Relaxed structures: CaAgF3

Films of CaAgF3 with (11-20) faces were cut to different thicknesses. Each has the bulk's composition, and bare surfaces. Indices refer to the conventional cell of the ordered crystal (R3c). The in-plane lattice was held at the bulk's, and all atoms relaxed.

The (11-20) surface of CaAgF3 (R3c), 5.9 Å film, relaxed in HSE06:
20
Lattice="8.6193 -0.0255 0 -0.2382 6.1802 0 0 0 18.3961" pbc="T T F"
F 1.909 4.395 6.616
F 4.119 0.815 7.21
Ag 3.783 3.084 7.238
Ag 0.026 3.492 7.316
F 8.127 6.106 7.541
Ca 2.004 0.097 7.778
F 6.878 2.537 8.144
Ca 6.209 0.391 8.276
F 5.003 4.581 8.445
F 1.86 2.128 8.693
F 1.741 5.218 9.703
F 5.122 1.491 9.952
Ca 6.09 3.481 10.12
F 6.759 5.627 10.252
Ca 1.885 3.187 10.618
F 8.246 3.016 10.855
Ag 0.145 0.402 11.08
Ag 3.902 -0.007 11.158
F 4 3.905 11.186
F 2.028 1.305 11.78

The (11-20) surface of CaAgF3 (R3c), 5.9 Å film, relaxed in PBEsol:
20
Lattice="8.506 0 0 -0.217 6.0871 0 0 0 18.3961" pbc="T T F"
F 1.903 4.222 6.661
F 4.066 0.808 7.151
F 8.247 0.042 7.512
Ag 3.76 3.005 7.51
Ag 0.11 3.381 7.473
Ca 1.971 0.074 7.713
Ca 6.125 0.463 8.218
F 6.784 2.618 8.194
F 4.87 4.618 8.554
F 1.854 2.01 8.799
F 1.745 5.053 9.597
F 4.978 1.575 9.842
Ca 6.017 3.507 10.178
F 6.675 5.661 10.203
Ca 1.863 3.117 10.683
Ag 0.219 0.338 10.923
F 8.139 3.085 10.884
Ag 3.651 6.049 10.886
F 3.958 3.851 11.245
F 2.011 1.179 11.735

The (11-20) surface of CaAgF3 (R3c), 5.9 Å film, relaxed in r2SCAN:
20
Lattice="8.5255 0.0695 0 -0.1678 6.068 0 0 0 18.3961" pbc="T T F"
F 1.955 4.208 6.663
F 4.123 0.815 7.057
Ag 3.833 3.033 7.461
F 8.302 0.068 7.634
Ag 0.139 3.404 7.617
Ca 2.059 0.076 7.7
Ca 6.117 0.505 8.21
F 6.727 2.682 8.156
F 4.802 4.698 8.637
F 1.898 2.015 8.787
F 1.814 5.049 9.609
F 4.886 1.664 9.759
Ca 6.033 3.539 10.186
F 6.643 5.716 10.241
Ca 1.975 3.11 10.696
Ag 0.223 0.37 10.779
F 8.218 3.102 10.762
Ag 3.749 6.067 10.935
F 4.039 3.849 11.339
F 2.039 1.174 11.733

The (11-20) surface of CaAgF3 (R3c), 8.9 Å film, relaxed in HSE06:
30
Lattice="8.6193 -0.0255 0 -0.2382 6.1802 0 0 0 21.3649" pbc="T T F"
F 1.899 4.373 6.863
F 6.638 2.42 7.022
F 4.059 0.774 7.096
Ag -0.03 3.354 7.449
Ag 3.933 3.208 7.541
Ca 2.043 0.179 7.808
Ca 6.162 0.437 7.8
F 8.395 0.048 7.968
F 2.021 2.19 8.803
F 5.34 4.646 8.78
F 5.622 1.38 9.69
F 2.068 5.377 9.744
F 8.182 3.566 10.043
Ag 8.304 6.097 10.466
Ca 6.015 3.356 10.619
Ca 1.705 3.369 10.746
Ag 3.994 6.11 10.899
F 3.872 3.579 11.322
F 6.377 5.365 11.62
F 1.312 1.393 11.675
F 6.331 2.178 12.562
F 1.03 4.659 12.585
F 4.086 0.061 13.397
Ca 6.352 0.166 13.557
Ca 1.852 0.449 13.565
Ag 8.242 3.195 13.824
Ag 4.28 3.342 13.915
F 8.369 0.762 14.269
F 2.329 2.432 14.343
F 6.208 4.361 14.502

The (11-20) surface of CaAgF3 (R3c), 8.9 Å film, relaxed in PBEsol:
30
Lattice="8.506 0 0 -0.217 6.0871 0 0 0 21.3649" pbc="T T F"
F 1.916 4.256 6.925
F 4.012 0.803 7.075
F 6.567 2.477 7.192
Ag 0.029 3.29 7.516
Ag 3.903 3.136 7.703
Ca 2.032 0.17 7.826
Ca 6.073 0.456 7.837
F 8.288 0.062 7.985
F 5.241 4.618 8.824
F 2.005 2.147 8.85
F 5.459 1.368 9.705
F 2.082 5.311 9.761
F 8.084 3.551 10.023
Ag 8.209 6.021 10.41
Ca 5.942 3.325 10.602
Ca 1.689 3.325 10.763
Ag 3.956 6.021 10.955
F 3.831 3.551 11.342
F 6.336 5.311 11.603
F 1.206 1.368 11.66
F 6.258 2.147 12.514
F 0.988 4.618 12.541
F 4.035 0.062 13.38
Ca 6.285 0.17 13.539
Ca 1.82 0.456 13.528
Ag 8.156 3.136 13.662
Ag 4.282 3.29 13.849
F 2.314 2.477 14.173
F 8.265 0.803 14.29
F 6.169 4.256 14.44

The (11-20) surface of CaAgF3 (R3c), 8.9 Å film, relaxed in r2SCAN:
30
Lattice="8.5255 0.0695 0 -0.1678 6.068 0 0 0 21.3649" pbc="T T F"
F 1.952 4.233 6.886
F 4.037 0.789 7.032
F 6.518 2.562 7.188
Ag 0.028 3.277 7.572
Ag 3.969 3.177 7.656
Ca 2.049 0.175 7.778
Ca 6.098 0.493 7.8
F 8.318 0.132 7.961
F 2.043 2.15 8.831
F 5.288 4.682 8.866
F 5.526 1.41 9.691
F 2.117 5.305 9.732
F 8.141 3.59 10.015
Ag 8.253 6.11 10.435
Ca 6 3.362 10.611
Ca 1.738 3.327 10.754
Ag 3.991 6.075 10.929
F 3.878 3.556 11.35
F 6.38 5.34 11.633
F 1.264 1.375 11.674
F 6.306 2.185 12.534
F 1.025 4.647 12.499
F 4.055 0.098 13.403
Ca 6.311 0.21 13.587
Ca 1.836 0.458 13.565
Ag 8.232 3.212 13.709
Ag 4.29 3.312 13.792
F 2.256 2.527 14.177
F 8.299 0.824 14.333
F 6.215 4.268 14.479

The (11-20) surface of CaAgF3 (R3c), 11.9 Å film, relaxed in HSE06:
40
Lattice="8.6193 -0.0255 0 -0.2382 6.1802 0 0 0 24.3336" pbc="T T F"
F 6.671 2.389 6.898
F 1.94 4.375 6.861
F 4.08 0.817 7.244
Ag -0.029 3.356 7.382
Ag 3.923 3.214 7.538
Ca 6.235 0.433 7.756
F 8.429 -0.014 7.936
Ca 2.056 0.134 7.893
F 5.354 4.654 8.742
F 1.907 2.178 8.768
F 6.068 1.375 9.714
F 2.23 5.378 9.827
F 8.189 3.771 10.017
Ag 8.368 0.033 10.551
Ca 6.05 3.446 10.59
Ca 1.673 3.34 10.7
Ag 4.278 0.297 10.827
F 3.871 3.072 11.152
F 1.181 1.416 11.766
F 6.217 5.381 11.768
F 6.336 2.291 12.566
F 1.062 4.506 12.567
F 3.752 6.162 13.182
Ag 4.159 3.387 13.506
Ca 1.793 0.25 13.634
Ca 6.17 0.356 13.744
Ag 8.249 3.123 13.783
F 8.308 0.68 14.317
F 2.349 2.288 14.506
F 5.949 4.465 14.62
F 5.473 1.564 15.592
F 1.788 5.268 15.565
F 8.31 3.076 16.398
Ca 1.937 3.224 16.44
Ca 6.116 3.523 16.578
Ag 4.042 0.124 16.795
Ag 0.09 0.266 16.952
F 3.961 3.907 17.09
F 6.552 5.479 17.436
F 2.059 1.285 17.472

The (11-20) surface of CaAgF3 (R3c), 11.9 Å film, relaxed in PBEsol:
40
Lattice="8.506 0 0 -0.217 6.0871 0 0 0 24.3336" pbc="T T F"
F 1.937 4.249 6.973
F 6.548 2.481 7.094
F 4.024 0.836 7.278
Ag -0.003 3.3 7.477
Ca 6.155 0.461 7.807
Ag 3.88 3.143 7.78
F 8.325 -0.001 7.946
Ca 2.044 0.109 7.968
F 1.882 2.138 8.837
F 5.227 4.656 8.84
F 6.086 1.348 9.782
F 2.255 5.313 9.915
F 8.094 3.789 10.003
Ag 8.244 0.067 10.504
Ca 5.984 3.423 10.615
Ca 1.65 3.289 10.747
Ag 4.265 0.323 10.84
F 3.83 2.924 11.161
F 1.096 1.38 11.756
F 6.148 5.341 11.766
F 6.257 2.298 12.568
F 0.988 4.423 12.578
F 3.722 5.967 13.173
Ag 4.156 3.366 13.494
Ca 1.758 0.246 13.586
Ca 6.093 0.38 13.718
Ag 8.135 3.111 13.829
F 8.203 0.745 14.33
F 2.363 2.269 14.418
F 5.977 4.392 14.552
F 5.335 1.612 15.494
F 1.774 5.182 15.497
F 8.216 3.043 16.387
Ca 1.935 3.153 16.365
Ca 6.047 3.504 16.527
Ag 3.989 0.099 16.553
Ag 0.105 0.256 16.857
F 3.916 3.88 17.056
F 6.439 5.525 17.239
F 2.045 1.205 17.361

The (11-20) surface of CaAgF3 (R3c), 11.9 Å film, relaxed in r2SCAN:
40
Lattice="8.5255 0.0695 0 -0.1678 6.068 0 0 0 24.3336" pbc="T T F"
F 1.983 4.223 6.919
F 4.044 0.83 7.22
F 6.451 2.6 7.162
Ag -0.023 3.31 7.546
Ag 3.946 3.195 7.695
Ca 6.172 0.499 7.776
F 8.176 6.11 7.82
Ca 2.049 0.122 7.887
F 1.879 2.14 8.803
F 5.246 4.741 8.896
F 6.197 1.359 9.777
F 2.271 5.331 9.867
F 8.152 3.851 9.993
Ag 8.278 0.159 10.552
Ca 6.039 3.438 10.6
Ca 1.711 3.303 10.72
Ag 4.285 0.334 10.817
F 3.886 2.903 11.128
F 1.143 1.429 11.792
F 6.213 5.34 11.783
F 1.059 4.463 12.542
F 6.297 2.306 12.551
F 3.802 5.937 13.205
Ag 4.201 3.368 13.517
Ca 1.795 0.269 13.613
Ca 6.123 0.404 13.734
Ag 8.194 3.193 13.781
F 8.236 0.817 14.341
F 2.355 2.297 14.466
F 6.113 4.393 14.556
F 5.33 1.707 15.438
F 1.795 5.174 15.531
Ca 1.965 3.156 16.446
F 8.26 3.076 16.513
Ag 4.03 0.161 16.638
Ca 6.088 3.533 16.557
Ag 0.061 0.276 16.788
F 3.96 3.864 17.114
F 6.367 5.634 17.171
F 2.067 1.189 17.415
